Relaxed surfaces of Zn2SnS4 (I-4)

Miller indices refer to the conventional cell with roughly a = 5.5 Å, c = 10.4 Å. A slab's termination, or an adsorbate's site, needn't be the most stable one. Unless it was free, the lattice is the bulk crystal's, which may come from another functional.

A (001) slab (24 S, 6 Sn and 12 Zn atoms), relaxed in r2SCAN+rVV10 with the first 18 atoms held:
42
Lattice="5.3391 0 0 0 10.765 0 0 0 30.4701" pbc="T T F"
S 3.918 1.253 12.543
S 1.357 9.512 12.479
S 4.091 6.636 12.588
S 1.312 4.129 12.652
Zn 0 0 13.9
Zn 2.67 2.691 13.9
Sn 2.67 8.074 13.9
S 4.027 4.129 15.149
S 1.248 6.636 15.212
S 1.421 1.253 15.258
S 3.982 9.512 15.321
Sn 0 2.691 16.57
Zn 2.67 5.383 16.57
Zn 0 8.074 16.57
S 1.357 9.512 17.818
S 3.918 1.253 17.882
S 4.091 6.636 17.927
S 1.312 4.129 17.991
S 3.92 1.432 6.927
S 1.215 9.364 7.013
Zn 0.029 0.283 8.096
Zn 3.033 2.314 8.68
Sn 2.336 8.587 8.842
S 1.361 1.24 9.846
S 4.027 4.113 9.799
S 1.283 6.672 9.847
S 4.159 9.574 9.913
Sn 0.023 2.683 11.221
Zn 2.681 5.372 11.22
Zn 5.301 8.056 11.253
Zn 2.707 2.673 19.217
Sn 2.646 8.065 19.249
Zn 5.328 10.755 19.25
S 1.387 1.289 20.624
S 3.849 4.191 20.557
S 1.308 6.623 20.624
S 3.981 9.496 20.671
Sn 0.334 3.205 21.628
Zn 4.975 7.696 21.79
Zn 2.64 5.665 22.374
S 1.455 3.981 23.457
S 4.089 6.815 23.544
